Relaxed structures from a DFT study of the gas-phase ligand exchange ScCp2Cl + AlH3 → ScHCp2 + AlH2Cl

They can include metastable forms and fragments. Learned potentials proposed many of the starting structures.

A free molecule (10 C, 1 Cl, 10 H and 1 Sc atoms, singlet), relaxed in ωB97X-D3(BJ):
22
pbc="F F F"
Sc -0.446 0.058 -0.429
C 1.415 -1.492 -0.149
H 2.421 -1.095 -0.011
C 0.803 -1.805 -1.392
H 1.252 -1.684 -2.379
C -0.498 -2.296 -1.131
H -1.234 -2.587 -1.879
C -0.702 -2.268 0.271
H -1.614 -2.57 0.789
C 0.484 -1.781 0.879
H 0.646 -1.644 1.948
C 0.837 1.367 1.202
H 1.625 0.882 1.777
C 0.993 1.994 -0.059
H 1.925 2.085 -0.618
C -0.275 2.494 -0.459
H -0.501 3.006 -1.394
C -1.214 2.159 0.543
H -2.282 2.371 0.507
C -0.529 1.453 1.569
H -0.972 1.058 2.484
Cl -2.133 0.296 -2.07

A free molecule (10 C, 11 H and 1 Sc atoms, singlet), relaxed in ωB97X-D3(BJ):
22
pbc="F F F"
Sc 0.215 0.235 0.469
C -1.977 -0.559 -0.265
H -2.034 -1.391 -0.967
C -1.951 -0.658 1.15
H -1.99 -1.582 1.728
C -1.871 0.655 1.683
H -1.82 0.92 2.738
C -1.839 1.562 0.595
H -1.759 2.648 0.676
C -1.906 0.815 -0.608
H -1.904 1.222 -1.62
C 2.135 -1.241 0.117
H 2.433 -1.916 0.92
C 2.601 0.086 -0.062
H 3.316 0.603 0.576
C 1.949 0.623 -1.202
H 2.089 1.629 -1.604
C 1.089 -0.373 -1.731
H 0.447 -0.27 -2.606
C 1.203 -1.526 -0.914
H 0.667 -2.465 -1.055
H 0.907 0.983 1.983

An intermediate (1 Al, 10 C, 1 Cl, 13 H and 1 Sc atoms, singlet), relaxed in ωB97X-D3(BJ):
26
pbc="F F F"
Sc 0.012 -0.141 0.099
C 1.926 0.711 1.376
H 2.793 0.066 1.519
C 1.728 1.605 0.298
H 2.424 1.774 -0.523
C 0.462 2.221 0.463
H 0.016 2.96 -0.203
C -0.115 1.718 1.659
H -1.085 1.999 2.07
C 0.785 0.779 2.218
H 0.628 0.199 3.128
C -1.98 -1.557 -0.041
H -1.989 -2.496 0.513
C -1.506 -1.382 -1.361
H -1.088 -2.16 -2.002
C -1.641 -0.008 -1.696
H -1.352 0.449 -2.643
C -2.189 0.663 -0.58
H -2.412 1.728 -0.517
C -2.388 -0.293 0.453
H -2.802 -0.093 1.442
Cl 1.143 -2.375 0.626
Al 2.117 -1.776 -1.331
H 1.185 -0.407 -1.47
H 3.623 -1.366 -1.046
H 1.706 -2.819 -2.452

The reactants' complex (1 Al, 10 C, 1 Cl, 13 H and 1 Sc atoms, singlet), relaxed in ωB97X-D3(BJ):
26
pbc="F F F"
Sc -0.39 0.337 0.145
C 0.893 -1.865 -0.364
H 1.483 -1.964 -1.277
C -0.504 -2.212 -0.234
H -0.987 -3.007 -0.822
C -0.876 -1.958 1.127
H -1.865 -2.124 1.55
C 0.227 -1.412 1.785
H 0.252 -1.084 2.825
C 1.327 -1.37 0.86
H 2.326 -0.994 1.078
C -0.302 2.751 -0.206
H -1.223 3.242 -0.52
C 0.092 2.511 1.13
H -0.471 2.794 2.019
C 1.31 1.786 1.105
H 1.874 1.454 1.978
C 1.676 1.591 -0.254
H 2.563 1.07 -0.614
C 0.68 2.188 -1.062
H 0.666 2.207 -2.152
Cl -2.642 0.629 0.778
Al -1.496 -1.291 -2.033
H -0.599 -1.933 -3.178
H -0.971 0.23 -1.729
H -3.043 -1.576 -1.935
